Relaxed surfaces of TiGe3Mg4As8 (P-4)

Miller indices refer to the conventional cell with roughly a = 6.0 Å, c = 11.2 Å. A slab's termination, or an adsorbate's site, needn't be the most stable one. Unless it was free, the lattice is the bulk crystal's, which may come from another functional.

A (102) slab (16 As, 6 Ge, 8 Mg and 2 Ti atoms), relaxed in RPBE with the first 16 atoms held:
32
Lattice="6.0601 0 0 0 16.6994 0 0 0 21.2266" pbc="T T F"
As 4.526 6.113 9.493
Ge 0 8.077 9.523
Mg 0 16.412 9.507
As 4.435 1.855 9.594
Mg 0 3.951 9.574
As 4.744 10.185 9.608
Ti 0 12.301 9.574
As 4.501 14.241 9.708
As 1.559 12.33 11.519
As 1.316 8.05 11.632
Ge 3.03 1.752 11.659
As 1.535 3.755 11.728
Mg 3.03 5.991 11.726
Mg 3.03 10.102 11.659
Ge 3.03 14.326 11.71
As 1.625 16.384 11.651
As 1.327 0.123 7.132
As 1.549 4.046 7.288
As 1.295 8.039 7.395
As 1.094 12.435 7.428
Ge 2.545 1.904 8.025
Ge 2.61 6.096 8.046
Mg 2.492 14.554 8.036
Mg 2.529 10.369 8.13
Ge 5.657 3.797 13.187
Mg 5.525 12.163 13.188
Mg 5.606 16.214 13.295
As 4.317 1.85 13.796
Ti 0.063 7.93 13.759
As 4.544 9.645 13.831
As 4.646 5.872 13.909
As 4.069 14.203 13.933

A (102) slab (16 As, 6 Ge, 8 Mg and 2 Ti atoms), relaxed in RPBE with the first 16 atoms held:
32
Lattice="6.0601 0 0 0 16.6994 0 0 0 21.2266" pbc="T T F"
As 1.327 0.123 5.882
As 1.549 4.046 6.038
As 1.295 8.039 6.145
As 1.094 12.435 6.178
Ge 2.545 1.904 6.775
Ge 2.61 6.096 6.796
Mg 2.492 14.554 6.786
Mg 2.529 10.369 6.88
As 4.526 6.113 8.243
As 4.435 1.855 8.344
Mg 0 3.951 8.324
Ge 0 8.077 8.273
Ti 0 12.301 8.324
Mg 0 16.412 8.257
As 4.744 10.185 8.358
As 4.501 14.241 8.458
As 1.59 12.261 10.321
Ge 3.036 1.62 10.45
As 1.33 7.947 10.366
As 1.64 16.266 10.41
As 1.615 3.721 10.477
Mg 3.083 10.039 10.485
Mg 3.113 5.97 10.571
Ge 3.148 14.231 10.594
Ge 5.726 3.75 11.912
Mg 5.607 12.082 12.021
Mg 5.667 16.17 12.102
Ti 0.132 7.876 12.516
As 4.372 1.808 12.552
As 4.596 9.58 12.636
As 4.733 5.808 12.72
As 4.173 14.136 12.799

A (102) slab (16 As, 6 Ge, 8 Mg and 2 Ti atoms), relaxed in RPBE with the first 16 atoms held:
32
Lattice="6.0601 0 0 0 16.6994 0 0 0 21.2266" pbc="T T F"
As 4.069 14.203 6.044
As 4.646 5.872 6.067
As 4.544 9.645 6.146
As 4.317 1.85 6.181
Ti 0.063 7.93 6.218
Mg 5.606 16.214 6.682
Ge 5.657 3.797 6.789
Mg 5.525 12.163 6.789
As 1.535 3.755 8.248
Ge 3.03 1.752 8.318
Mg 3.03 5.991 8.251
As 1.316 8.05 8.345
Mg 3.03 10.102 8.318
Ge 3.03 14.326 8.266
As 1.625 16.384 8.325
As 1.559 12.33 8.458
As 4.51 14.329 10.346
As 4.421 1.906 10.377
As 4.6 6.133 10.416
As 4.71 10.284 10.41
Mg 0.046 3.955 10.531
Ge 6.02 8.209 10.46
Ti 0.057 12.399 10.537
Mg 0.047 16.479 10.524
Ge 2.674 6.141 11.866
Mg 2.524 10.408 11.915
Ge 2.57 1.968 11.987
Mg 2.518 14.633 12.025
As 1.315 8.052 12.555
As 1.632 4.123 12.747
As 1.156 12.502 12.67
As 1.342 0.204 12.902

A (102) slab with H added as an adsorbate (16 As, 6 Ge, 1 H, 8 Mg and 2 Ti atoms, net moment 1 μB), relaxed in RPBE with the first 16 atoms held:
33
Lattice="6.0601 0 0 0 16.6994 0 0 0 21.2266" pbc="T T F"
As 1.327 0.123 5.882
As 1.549 4.046 6.038
As 1.295 8.039 6.145
As 1.094 12.435 6.178
Ge 2.545 1.904 6.775
Ge 2.61 6.096 6.796
Mg 2.492 14.554 6.786
Mg 2.529 10.369 6.88
As 4.526 6.113 8.243
As 4.435 1.855 8.344
Mg 0 3.951 8.324
Ge 0 8.077 8.273
Ti 0 12.301 8.324
Mg 0 16.412 8.257
As 4.744 10.185 8.358
As 4.501 14.241 8.458
As 1.548 12.27 10.344
As 1.487 3.485 10.432
As 1.434 7.945 10.377
As 1.648 16.246 10.443
Ge 3.094 1.563 10.485
Mg 2.874 5.692 10.466
Mg 3.008 10.101 10.507
Ge 3.092 14.211 10.482
Ti 5.11 7.794 11.026
Ge 5.582 3.705 11.824
Mg 5.661 11.612 12.007
Mg 5.745 16.407 12.162
As 4.67 5.8 12.52
As 4.582 14.039 12.483
As 4.285 1.814 12.678
As 4.453 9.432 12.657
H 3.466 14.109 13.525

A (102) slab with H added as an adsorbate (16 As, 6 Ge, 1 H, 8 Mg and 2 Ti atoms, net moment 1 μB), relaxed in RPBE with the first 16 atoms held:
33
Lattice="6.0601 0 0 0 16.6994 0 0 0 21.2266" pbc="T T F"
As 1.327 0.123 5.882
As 1.549 4.046 6.038
As 1.295 8.039 6.145
As 1.094 12.435 6.178
Ge 2.545 1.904 6.775
Ge 2.61 6.096 6.796
Mg 2.492 14.554 6.786
Mg 2.529 10.369 6.88
As 4.526 6.113 8.243
As 4.435 1.855 8.344
Mg 0 3.951 8.324
Ge 0 8.077 8.273
Ti 0 12.301 8.324
Mg 0 16.412 8.257
As 4.744 10.185 8.358
As 4.501 14.241 8.458
As 1.428 8.019 10.327
As 1.584 12.25 10.331
As 1.653 16.282 10.433
Ge 3.053 1.632 10.458
As 1.515 3.631 10.474
Mg 2.962 5.865 10.534
Ge 3.086 14.22 10.477
Mg 3.106 10.07 10.571
Ti 5.287 7.854 11.483
Ge 5.62 3.764 11.912
Mg 5.722 11.649 12.049
Mg 5.726 16.434 12.124
As 4.588 14.075 12.463
As 4.274 1.846 12.633
As 4.613 5.744 12.738
As 4.408 9.608 12.875
H 3.483 14.151 13.516

A (102) slab with H added as an adsorbate (16 As, 6 Ge, 1 H, 8 Mg and 2 Ti atoms, net moment 1 μB), relaxed in RPBE with the first 16 atoms held:
33
Lattice="6.0601 0 0 0 16.6994 0 0 0 21.2266" pbc="T T F"
As 1.327 0.123 5.882
As 1.549 4.046 6.038
As 1.295 8.039 6.145
As 1.094 12.435 6.178
Ge 2.545 1.904 6.775
Ge 2.61 6.096 6.796
Mg 2.492 14.554 6.786
Mg 2.529 10.369 6.88
As 4.526 6.113 8.243
As 4.435 1.855 8.344
Mg 0 3.951 8.324
Ge 0 8.077 8.273
Ti 0 12.301 8.324
Mg 0 16.412 8.257
As 4.744 10.185 8.358
As 4.501 14.241 8.458
As 1.452 8.001 10.332
As 1.574 12.341 10.335
Ge 3.037 1.591 10.44
As 1.617 16.276 10.391
As 1.551 3.631 10.469
Mg 2.995 5.853 10.543
Mg 3.091 10.168 10.53
Ge 3.147 14.284 10.588
Ti 5.357 7.798 11.5
Ge 5.651 3.663 11.877
Mg 5.692 12.427 12.117
Mg 5.675 16.232 12.109
As 4.308 1.772 12.583
As 4.827 9.96 12.63
As 4.719 5.704 12.688
As 4.089 14.308 12.84
H 3.853 9.83 13.797

A (102) slab with H added as an adsorbate (16 As, 6 Ge, 1 H, 8 Mg and 2 Ti atoms, net moment 1 μB), relaxed in RPBE with the first 16 atoms held:
33
Lattice="6.0601 0 0 0 16.6994 0 0 0 21.2266" pbc="T T F"
As 4.069 14.203 6.044
As 4.646 5.872 6.067
As 4.544 9.645 6.146
As 4.317 1.85 6.181
Ti 0.063 7.93 6.218
Mg 5.606 16.214 6.682
Ge 5.657 3.797 6.789
Mg 5.525 12.163 6.789
As 1.535 3.755 8.248
Ge 3.03 1.752 8.318
Mg 3.03 5.991 8.251
As 1.316 8.05 8.345
Mg 3.03 10.102 8.318
Ge 3.03 14.326 8.266
As 1.625 16.384 8.325
As 1.559 12.33 8.458
As 4.579 14.321 10.291
As 4.411 1.896 10.388
As 4.581 6.093 10.386
As 4.739 10.282 10.45
Mg 0.061 3.946 10.548
Ge 6.039 8.156 10.463
Ti 0.065 12.362 10.479
Mg 0.073 16.505 10.532
Ge 2.682 6.051 11.874
Ge 2.566 1.961 12
Mg 2.64 10.061 12.008
Mg 2.687 14.819 12.039
As 1.626 12.442 12.514
As 1.279 7.888 12.618
As 1.631 4.061 12.802
As 1.338 0.184 12.931
H 0.577 12.385 13.626

A (102) slab with H added as an adsorbate (16 As, 6 Ge, 1 H, 8 Mg and 2 Ti atoms, net moment 1 μB), relaxed in RPBE with the first 16 atoms held:
33
Lattice="6.0601 0 0 0 16.6994 0 0 0 21.2266" pbc="T T F"
As 1.327 0.123 5.882
As 1.549 4.046 6.038
As 1.295 8.039 6.145
As 1.094 12.435 6.178
Ge 2.545 1.904 6.775
Ge 2.61 6.096 6.796
Mg 2.492 14.554 6.786
Mg 2.529 10.369 6.88
As 4.526 6.113 8.243
As 4.435 1.855 8.344
Mg 0 3.951 8.324
Ge 0 8.077 8.273
Ti 0 12.301 8.324
Mg 0 16.412 8.257
As 4.744 10.185 8.358
As 4.501 14.241 8.458
As 1.668 12.219 10.303
Ge 3.023 1.629 10.436
As 1.277 8.02 10.379
As 1.623 16.281 10.384
As 1.614 3.74 10.478
Mg 3.1 6.059 10.611
Mg 3.272 9.961 10.639
Ge 3.136 14.251 10.573
H 4.021 7.909 10.797
Ge 5.704 3.674 11.879
Ti 5.384 7.85 11.895
Mg 5.777 12.458 12.077
Mg 5.67 16.236 12.081
As 4.329 1.787 12.56
As 5.038 10.032 12.815
As 4.106 14.292 12.813
As 4.755 5.63 12.861

A (102) slab with H added as an adsorbate (16 As, 6 Ge, 1 H, 8 Mg and 2 Ti atoms, net moment 1 μB), relaxed in RPBE with the first 16 atoms held:
33
Lattice="6.0601 0 0 0 16.6994 0 0 0 21.2266" pbc="T T F"
As 1.327 0.123 5.882
As 1.549 4.046 6.038
As 1.295 8.039 6.145
As 1.094 12.435 6.178
Ge 2.545 1.904 6.775
Ge 2.61 6.096 6.796
Mg 2.492 14.554 6.786
Mg 2.529 10.369 6.88
As 4.526 6.113 8.243
As 4.435 1.855 8.344
Mg 0 3.951 8.324
Ge 0 8.077 8.273
Ti 0 12.301 8.324
Mg 0 16.412 8.257
As 4.744 10.185 8.358
As 4.501 14.241 8.458
As 1.642 12.218 10.278
As 1.521 3.676 10.434
As 1.274 7.904 10.379
As 1.684 16.332 10.437
Ge 3.083 1.728 10.496
Mg 3.052 9.908 10.483
Ge 3.102 14.251 10.514
Mg 3.063 5.87 10.578
Mg 5.64 11.585 11.838
Mg 5.714 16.405 12.11
Ge 6.008 3.664 12.358
As 4.622 14.007 12.431
Ti 6.019 7.837 12.502
As 4.323 1.849 12.632
As 4.715 5.769 12.671
As 4.35 9.505 12.769
H 0.803 3.493 13.656

A (102) slab (16 As, 6 Ge, 8 Mg and 2 Ti atoms), relaxed in RPBE with the first 16 atoms held:
32
Lattice="6.0601 0 0 0 16.6994 0 0 0 21.2266" pbc="T T F"
As 1.327 0.123 5.882
As 1.549 4.046 6.038
As 1.295 8.039 6.145
As 1.094 12.435 6.178
Ge 2.545 1.904 6.775
Ge 2.61 6.096 6.796
Mg 2.492 14.554 6.786
Mg 2.529 10.369 6.88
As 4.526 6.113 8.243
As 4.435 1.855 8.344
Mg 0 3.951 8.324
Ge 0 8.077 8.273
Ti 0 12.301 8.324
Mg 0 16.412 8.257
As 4.744 10.185 8.358
As 4.501 14.241 8.458
As 1.516 12.492 10.342
As 1.454 8.091 10.387
As 1.618 16.342 10.418
Ge 3.03 1.66 10.467
As 1.49 3.653 10.463
Mg 2.861 5.844 10.517
Mg 2.97 10.34 10.574
Ge 3.168 14.369 10.61
Ti 5.115 8.127 10.981
Ge 5.524 3.887 11.768
Mg 5.616 12.29 12.143
Mg 5.668 16.34 12.153
As 4.703 6.044 12.444
As 4.303 1.928 12.588
As 4.709 9.818 12.566
As 4.147 14.326 12.832
